Relaxed structures: amorphous Zn67W20In7Ge6 oxide

A learned potential made each cell by melting and quenching, and DFT then relaxed it at 0 K.

A cell of the glass, with its volume free (Ge3In2O60W8Zn27), relaxed in r2SCAN+rVV10:
100
Lattice="11.1612 0 0 0 11.1612 0 0 0 11.1612" pbc="T T T"
O 5.375 2.352 0.178
O 10.568 4.679 0.261
Zn 2.705 10.045 0.444
O 5.882 8.988 0.554
Zn 3.442 1.61 0.758
O 10.019 10.481 0.881
O 2.567 3.277 1.138
O 8.537 2.764 1.224
O 10.891 7.111 1.162
Zn 1.941 6.923 1.296
Zn 11.114 8.988 1.528
O 3.931 11.122 1.466
O 1.847 8.797 1.592
Zn 6.697 2.028 1.657
O 7.046 0.204 1.951
O 1.001 0.787 2.003
Zn 5.479 10.258 2.007
In 9.78 4.223 2.083
O 8.16 8.54 2.181
O 8.623 5.877 2.503
O 5.876 6.88 2.597
In 8.758 10.517 2.611
Ge 2.137 3.893 2.718
O 2.708 5.61 2.683
O 0.421 3.95 3.099
O 6.196 3.145 3.163
W 7.572 7.148 3.164
Zn 4.321 6.257 3.369
O 10.739 9.851 3.41
W 0.778 0.071 3.607
O 5.728 9.391 3.799
O 2.762 2.807 3.948
O 9.074 3.441 3.917
Zn 4.677 2.552 4.222
Ge 7.401 3.724 4.351
O 2.301 10.856 4.438
O 8.022 11.055 4.532
O 11.013 1.204 4.593
O 6.993 5.423 4.609
Zn 10.783 3.111 4.734
O 8.02 7.852 4.754
O 5.2 0.785 5.004
W 6.354 10.565 4.984
O 4.455 6.815 5.248
O 1.759 7.84 5.729
O 7.079 2.835 5.801
O 4.421 3.817 5.76
Zn 5.7 5.324 6.049
O 10.472 5.988 5.974
Zn 2.641 3.19 6.105
Zn 9.125 7.394 6.224
Zn 2.917 0.084 6.25
O 0.75 3.468 6.252
W 3.367 7.845 6.315
O 3.858 9.553 6.431
O 6.555 9.827 6.587
O 10.103 8.927 6.988
Zn 8.306 2.17 7.116
Zn 5.361 2.691 7.095
O 1.016 11.027 7.13
O 3.352 1.664 7.223
W 11.054 4.865 7.205
O 9.2 0.456 7.29
O 9.474 3.689 7.284
O 1.478 5.58 7.62
O 8.13 6.544 7.583
W 10.565 10.493 7.667
O 5.958 4.653 7.856
O 3.491 7.128 7.986
O 6.601 1.571 8.055
Zn 7.139 10.868 8.093
Zn 7.974 4.76 8.165
Zn 4.972 5.973 8.842
Zn 2.534 1.477 8.949
Zn 7.889 7.757 8.939
O 10.585 5.16 9.037
Zn 1.946 6.842 9.127
O 5.844 7.691 9.068
O 2.172 3.3 9.413
O 7.577 9.556 9.428
O 10.602 10.425 9.446
O 5.156 10.765 9.416
O 0.217 7.665 9.568
Zn 6.052 1.266 9.932
O 7.877 3.78 9.9
W 5.242 9.077 10.082
Zn 0.499 3.647 10.154
O 7.971 0.962 10.341
O 10.492 2.098 10.333
O 3.504 8.708 10.281
O 8.845 6.925 10.476
O 2.124 0.52 10.557
Zn 6.096 4.034 10.602
O 4.734 5.279 10.593
W 10.544 6.463 10.633
Zn 8.81 10.355 10.584
Ge 8.807 2.463 10.664
Zn 3.049 4.431 10.731
O 1.745 5.932 10.817
Zn 0.263 0.545 11.137

A cell of the glass, with its volume free (Ge2In4O61W8Zn27), relaxed in r2SCAN+rVV10:
102
Lattice="10.9778 0 0 0 10.9778 0 0 0 10.9778" pbc="T T T"
O 0.277 4.576 0.148
In 6.601 2.178 0.295
Zn 7.897 8.701 0.259
Zn 9.3 3.933 0.442
O 6.456 6.078 0.381
O 3.408 7.118 0.484
O 6.145 0.238 0.642
Zn 5.269 7.645 0.772
O 9.284 10.165 0.947
O 8.604 2.089 1.064
Zn 10.913 9.077 1.148
O 1.144 2.208 1.389
O 0.17 7.178 1.615
O 6.209 3.458 1.909
O 6.672 8.48 1.86
Zn 2.205 6.799 2.034
O 1.55 9.81 1.978
O 9.149 4.773 2.113
Zn 6.083 10.294 2.34
Zn 8.913 0.476 2.351
O 4.858 5.83 2.54
O 4.175 10.375 2.708
O 1.605 5.251 2.973
Zn 9.019 3.155 3.126
In 10.596 5.814 3.165
W 5.796 4.54 3.256
O 7.222 0.492 3.39
Zn 1.061 1.872 3.357
W 2.649 9.81 3.383
O 10.073 1.528 3.536
Zn 6.941 7.51 3.504
O 2.7 7.979 3.636
O 7.171 5.609 4.055
O 4.593 3.686 4.241
O 1.715 0.179 4.263
O 7.371 3.128 4.422
Zn 2.689 4.686 4.384
O 5.342 7.995 4.456
O 8.146 8.672 4.479
O 10.486 7.32 4.639
O 1.947 2.913 4.722
O 9.802 4.324 4.697
Ge 6.827 1.44 4.827
Zn 9.742 0.869 5.34
O 5.185 1.219 5.33
O 3.802 5.918 5.381
O 3.43 9.61 5.36
W 3.973 7.766 5.567
O 10.355 9.973 5.571
W 9.441 8.409 5.662
Zn 3.546 2.356 5.817
Zn 0.313 3.422 5.776
W 8.139 4.685 5.781
O 7.969 0.959 6.079
O 8.676 6.343 6.228
Zn 1.371 10.958 6.188
O 0.096 1.658 6.503
O 6.501 4.641 6.512
O 1.102 5.035 6.524
O 2.148 7.579 6.457
Zn 4.698 10.709 6.501
Zn 4.674 5.116 7.007
O 3.069 0.722 7.059
O 8.93 3.678 7.053
O 4.851 7.81 7.108
O 3.655 3.568 7.29
O 10.748 7.864 7.256
O 8.396 8.727 7.257
W 1.099 6.499 7.517
Zn 7.77 0.113 7.826
O 6.026 10.265 7.808
Zn 6.517 8.311 8.118
O 1.118 10.438 8.1
Zn 10.928 1.235 8.345
Zn 9.013 6.722 8.367
O 7.145 6.439 8.515
Zn 8.585 2.915 8.733
Ge 2.675 0.282 8.775
O 10.733 5.916 8.784
O 9.468 10.956 8.828
O 2.28 6.549 8.896
In 10.475 9.195 8.896
Zn 4.12 2.951 8.969
O 4.819 5.662 8.987
O 7.493 1.496 9.402
O 3.437 9.744 9.364
O 4.117 1.162 9.524
O 1.557 1.505 9.588
W 6.472 5.296 9.798
In 5.38 10.512 9.836
O 10.339 2.545 9.871
O 8.144 4.418 9.913
O 5.652 3.585 10.059
O 9.184 7.832 10.069
Zn 2.573 8.274 10.09
O 6.2 8.624 10.141
Zn 3.322 5.564 10.247
O 2.698 3.758 10.381
O 0.739 8.53 10.387
Zn 9.044 0.734 10.593
Zn 10.77 6.651 10.712
W 1.075 2.979 10.774

A cell of the glass, with its volume free (Ge3In2O60W8Zn27), relaxed in r2SCAN+rVV10:
100
Lattice="10.9997 0 0 0 10.9997 0 0 0 10.9997" pbc="T T T"
Zn 4.3 2.561 0.114
W 7.1 7.895 0.413
O 2.434 2.468 0.459
O 5.97 9.234 0.483
O 10.231 3.817 0.619
Zn 4.328 6.023 0.635
Zn 4.076 9.414 0.836
O 6.329 6.359 0.977
Zn 1.934 7.264 0.954
Zn 7.665 4.801 1.194
Zn 10.803 5.709 1.284
W 7.06 1.392 1.514
O 0.16 7.676 1.493
O 8.399 8.282 1.528
O 5.107 1.516 1.561
O 8.902 1.75 1.956
O 6.875 3.237 2.075
O 3.205 6.391 2.111
Zn 2.14 3.206 2.152
O 9.044 5.354 2.429
O 7.1 10.917 2.486
O 0.968 4.659 2.637
O 3.763 9.939 2.649
Zn 3.8 0.923 2.84
In 10.114 3.475 2.785
Zn 9.918 0.496 2.977
O 3.735 4.114 3.084
Zn 5.604 3.998 3.259
Zn 7.871 9.261 3.485
O 2.359 1.863 3.633
O 6.665 5.584 3.65
Zn 10.839 8.137 3.652
O 9.74 9.815 3.691
W 2.599 5.73 3.803
O 10.824 1.891 3.877
O 1.328 6.957 3.975
O 6.145 8.606 3.952
Ge 4.793 9.64 4.083
W 8.294 5.755 4.34
O 9.02 7.385 4.254
O 5.124 0.433 4.383
O 9.314 4.234 4.674
O 3.99 6.416 4.722
Zn 3.627 3.048 4.871
O 5.595 2.975 5.067
Ge 1.228 1.762 5.152
O 2.202 4.5 5.152
O 7.578 10.829 5.348
O 0.841 0.116 5.522
O 3.775 9.215 5.473
Zn 10.121 10.216 5.633
W 6.424 1.117 5.676
O 0.365 8.662 5.716
Zn 2.01 9.734 6.029
O 2.844 1.85 6.146
O 7.753 5.693 6.111
O 7.701 2.37 6.225
O 0.338 2.794 6.324
Zn 4.098 7.484 6.25
Zn 9.501 3.139 6.403
Zn 6.575 4.062 6.414
Zn 1.433 4.244 6.977
O 5.551 0.735 7.141
Zn 10.957 7.601 7.132
O 9.43 10.445 7.441
O 0.456 5.836 7.535
O 8.96 7.781 7.606
Zn 3.551 2.248 7.871
O 3.896 7.056 8.008
O 8.914 3.945 8.114
O 6.184 4.91 8.094
O 2.305 9.736 8.154
O 2.889 4.056 8.276
In 8.108 5.909 8.325
W 8.532 9.353 8.511
Zn 4.293 5.316 8.647
O 6.861 9.957 8.58
O 1.939 1.446 8.926
Zn 2.611 7.88 9.092
O 0.302 3.925 9.193
O 0.621 7.758 9.247
Zn 5.82 0.398 9.309
O 4.966 2.13 9.273
Ge 0.318 5.908 9.32
Zn 6.189 3.599 9.567
W 2.255 10.852 9.58
O 7.475 7.581 9.657
O 9.63 1.732 9.756
W 9.612 3.436 9.88
O 9.639 5.881 9.899
Zn 2.048 3.718 10.083
O 9.276 9.544 10.116
O 3.925 10.772 10.3
O 7.809 3.964 10.471
O 4.609 4.535 10.537
O 1.451 5.651 10.698
O 7.093 0.999 10.79
O 1.08 10.272 10.782
O 3.427 7.862 10.887
Zn 10.81 8.698 10.891

A cell of the glass, with its volume free (Ge2In4O61W8Zn27), relaxed in r2SCAN+rVV10:
102
Lattice="10.7481 0 0 0 10.7481 0 0 0 10.7481" pbc="T T T"
O 0.88 4.007 0.001
Zn 6.441 7.831 0.124
Zn 0.769 7.597 0.207
O 3.852 0.334 0.464
O 3.95 3.481 0.543
Zn 2.573 4.88 0.484
In 10.316 2.364 0.597
O 1.494 1.24 0.849
O 9.161 0.627 1.109
O 2.087 8.989 1.085
Ge 7.412 0.862 1.183
O 9.89 8.504 1.235
O 8.985 5.892 1.431
O 1.445 6.229 1.426
Zn 7.914 4.008 1.65
O 6.131 4.775 1.657
W 2.466 10.584 1.702
O 4.441 7.379 1.754
O 7.128 7.683 1.948
Zn 0.06 5.074 2.191
O 6.468 10.461 2.158
Zn 4.647 3.671 2.282
O 7.218 2.196 2.381
O 9.782 3.452 2.352
W 8.967 7.482 2.444
Zn 5.391 8.876 2.591
Zn 9.877 10.306 2.591
Zn 2.858 6.716 2.677
Zn 6.028 6.241 2.899
O 2.84 4.623 2.977
O 3.828 10.307 3
O 1.143 10.583 3.012
O 10.448 6.795 3.372
In 5.643 1.051 3.587
O 8.744 8.88 3.672
O 4.359 2.666 3.848
Zn 8.702 2.425 3.905
O 9.789 0.868 4.067
O 7.79 6.246 4.073
O 1.247 2.396 4.267
O 4.854 5.677 4.436
W 2.262 3.834 4.547
O 2.845 7.475 4.505
O 5.627 8.21 4.484
O 9.272 3.953 5.046
O 1.132 5.115 5.007
Zn 3.711 9.795 4.992
W 0.605 0.472 5.058
O 6.989 1.991 5.057
In 0.678 7.338 5.14
O 0.344 9.457 5.266
O 5.33 0.042 5.355
O 2.449 0.443 5.439
Zn 5.341 3.334 5.422
In 7.656 8.366 5.479
W 4.425 7.023 5.58
W 8.312 5.27 5.67
O 9.328 6.964 5.907
O 3.231 3.664 6.044
O 6.664 4.629 5.974
O 7.874 10.317 6.1
W 6.707 0.831 6.639
O 0.074 1.136 6.596
O 3.782 8.625 6.616
O 6.16 7.259 6.741
O 5.034 2.089 6.986
O 3.903 5.973 6.954
Zn 3.475 0.997 7.08
O 1.111 7.409 7.129
O 8.605 5.272 7.566
O 7.722 1.831 7.704
Zn 10.304 6.352 7.752
Zn 4.201 3.694 7.946
O 8.246 8.51 7.878
Zn 5.343 8.683 7.905
Zn 2.103 8.915 7.891
Zn 6.595 5.763 8.028
O 5.804 10.567 7.982
O 0.914 4.929 8.059
O 2.436 10.731 8.296
Zn 0.645 0.607 8.405
Zn 2.43 6.225 8.356
O 2.637 2.807 8.762
O 5.862 4.104 8.796
Ge 1.014 3.518 9.036
O 10.645 2.171 9.196
O 10.317 9.93 9.2
Zn 7.27 2.809 9.279
W 9.025 8.748 9.409
O 2.028 7.815 9.518
O 9.848 7.06 9.675
O 5.066 8.709 9.831
O 3.695 5.793 9.892
O 6.954 6.31 9.875
Zn 5.335 10.648 9.946
Zn 8.663 5.464 10.184
O 6.596 1.292 10.458
Zn 3.086 1.987 10.497
O 8.55 3.57 10.534
Zn 5.37 4.921 10.53
O 7.73 9.372 10.466
Zn 3.626 7.666 10.635

A cell of the glass, with its volume free (Ge2In2O58W8Zn27), relaxed in r2SCAN+rVV10:
97
Lattice="10.7678 0 0 0 10.7678 0 0 0 10.7678" pbc="T T T"
Zn 9.918 9.267 0.186
O 3.709 9.456 0.203
O 2.475 1.784 0.272
O 5.777 0.467 0.493
O 2.223 6.796 0.516
O 8.686 7.788 0.809
In 3.246 3.666 0.933
O 7.854 4.628 0.858
Zn 9.056 1.723 1.061
Zn 2.083 8.675 1.057
O 5.247 5.486 1.189
O 0.64 9.846 1.157
Zn 1.456 0.689 1.622
Zn 9.365 5.872 1.593
O 6.34 8.171 1.778
Zn 4.867 9.412 1.805
O 0.033 2.092 1.911
W 6.39 4.304 1.878
O 5.138 2.954 2.072
Zn 6.282 1.248 2.293
O 7.725 2.524 2.306
O 2.073 4.206 2.515
W 7.925 8.364 2.638
O 8.357 10.045 2.602
O 3.128 8.938 2.709
Ge 0.642 3.361 2.988
O 10.056 4.556 3.056
O 9.277 7.108 3.109
O 2.354 1.139 3.254
O 5.406 10.655 3.298
O 6.941 5.078 3.405
Zn 8.436 3.58 3.947
O 4.565 7.193 3.967
O 1.382 7.339 3.974
Zn 10.62 6.179 4.136
Zn 3.751 0.386 4.208
W 3.004 8.014 4.305
O 7.269 8.208 4.369
Zn 1.007 0.825 4.526
O 0.554 2.802 4.691
Zn 5.732 5.926 4.679
O 4.638 4.244 4.754
Zn 6.293 9.928 4.803
O 10.493 10.269 4.798
O 6.931 2.756 5.027
O 3.106 9.565 5.269
O 7.873 0.092 5.534
O 8.836 4.638 5.561
O 4.709 1.277 5.755
W 5.354 2.984 5.779
O 0.366 5.831 5.968
O 3.024 7.042 6.122
Zn 1.724 3.029 6.222
W 9.4 10.29 6.22
O 1.984 1.009 6.366
Zn 7.374 7.885 6.385
O 6.247 6.371 6.463
O 5.824 9.24 6.569
Zn 1.156 7.461 6.818
O 8.997 8.655 6.886
O 3.31 3.679 7.014
W 9.94 4.757 6.985
Zn 4.629 7.784 6.989
O 0.817 9.342 7.113
O 9.764 0.785 7.426
Zn 5.407 0.095 7.494
O 5.827 3.45 7.47
Zn 3.196 5.52 7.509
Zn 7.006 5.051 7.61
O 0.376 3.494 7.66
W 2.095 10.528 7.692
O 8.48 3.745 7.963
O 9.533 6.064 8.081
O 3.321 9.214 8.077
O 1.59 6.281 8.346
O 3.87 0.876 8.457
Zn 8.534 1.863 8.495
O 6.899 0.788 8.621
Zn 4.134 2.795 8.571
O 4.401 6.664 8.701
O 1.242 0.514 9.054
O 7.137 5.772 9.415
Zn 4.355 8.345 9.614
O 6.392 8.961 9.617
In 0.832 2.572 9.76
Zn 8.724 4.465 9.84
Zn 5.276 5.422 9.881
O 0.15 7.844 9.933
O 9.551 2.548 10.092
W 0.998 6.269 10.086
Ge 6.954 10.58 10.103
O 4.651 3.647 10.156
O 1.816 4.369 10.157
Zn 7.455 7.455 10.172
Zn 3.877 0.564 10.439
O 8.595 10.744 10.719
O 10.275 5.369 10.756

A cell of the glass, with its volume free (Ge3In2O59W8Zn26), relaxed in r2SCAN+rVV10:
98
Lattice="10.9342 0 0 0 10.9342 0 0 0 10.9342" pbc="T T T"
O 2.065 2.936 0.044
O 7.906 7.53 0
O 6.272 1.271 0.159
O 2.095 8.472 0.236
O 6.06 9.524 0.342
Zn 10.409 0.858 0.612
W 9.004 8.785 0.671
O 5.974 4.647 0.754
O 4.218 7.122 1.051
O 3.805 0.162 1.191
O 8.735 5.002 1.23
Zn 4.128 5.141 1.206
O 10.712 9.953 1.155
W 5.563 10.884 1.334
Zn 7.416 2.251 1.403
O 9.288 2.086 1.461
O 10.293 7.523 1.452
In 1.919 10.163 1.471
O 0.709 4.38 1.652
O 1.278 1.271 1.816
Ge 7.161 5.086 2.001
W 1.787 3.014 2.194
O 3.472 3.627 2.202
O 8.159 9.113 2.194
Zn 10.233 5.691 2.294
Zn 5.146 7.596 2.61
O 6.508 0.878 2.668
O 6.792 6.541 2.87
O 5.405 9.55 2.856
O 7.22 3.567 2.959
Zn 10.792 8.788 3.026
Zn 9.474 2.852 3.165
O 1.724 9.101 3.187
O 1.405 2.995 3.933
Zn 8.026 7.932 3.88
O 10.125 4.385 4.036
O 9.591 6.739 4.013
O 4.196 7.215 4.311
O 4.515 1.836 4.445
In 6.617 2.098 4.443
O 9.586 9.26 4.432
Ge 5.692 9.846 4.591
O 8.798 1.814 4.663
Zn 2.354 9.323 4.94
Zn 9.017 10.93 4.95
O 6.461 8.323 5.071
O 4.09 10.262 5.168
O 1.842 0.529 5.276
O 6.868 10.932 5.318
W 9.956 5.607 5.485
W 3.372 1.274 5.726
Zn 1.018 3.335 5.865
W 4.934 6.998 5.941
O 0.748 5.335 6.049
O 6.325 5.904 6.147
O 1.335 8.395 6.221
Zn 10.429 8.807 6.177
O 2.884 2.95 6.322
O 6.775 2.764 6.4
O 8.868 4.49 6.363
Zn 8.77 2.436 6.539
O 3.631 5.878 6.636
O 9.593 7.032 6.651
O 10.746 2.382 7.049
Zn 1.884 6.776 7.002
O 4.603 8.405 6.991
O 9.405 10.293 7.005
Zn 7.479 9.93 7.143
Zn 7.04 4.536 7.31
O 4.02 0.825 7.38
Zn 3.734 4.194 7.626
Zn 5.76 1.946 7.862
Zn 4.705 10.03 8.047
O 7.249 8.368 8.176
O 6.337 0.153 8.292
O 5.376 3.773 8.483
O 1.954 4.275 8.476
Zn 8.708 7.167 8.476
O 8.578 1.954 8.592
Ge 10.341 2.078 8.734
Zn 10.039 10.06 8.837
O 2.308 7.155 8.871
O 7.902 5.353 8.959
O 5.045 6.682 9.543
O 0.03 0.676 9.588
O 10.026 8.305 9.565
O 4.117 9.137 9.64
Zn 7.541 0.68 9.682
O 10.581 3.429 9.829
Zn 6.116 5.071 9.794
Zn 6.363 8.207 9.813
W 1.421 4.398 10.157
W 3.485 7.546 10.19
Zn 9.215 4.863 10.276
O 0.096 5.736 10.292
Zn 0.521 7.573 10.595
O 8.631 10.32 10.588
O 2.749 5.532 10.783
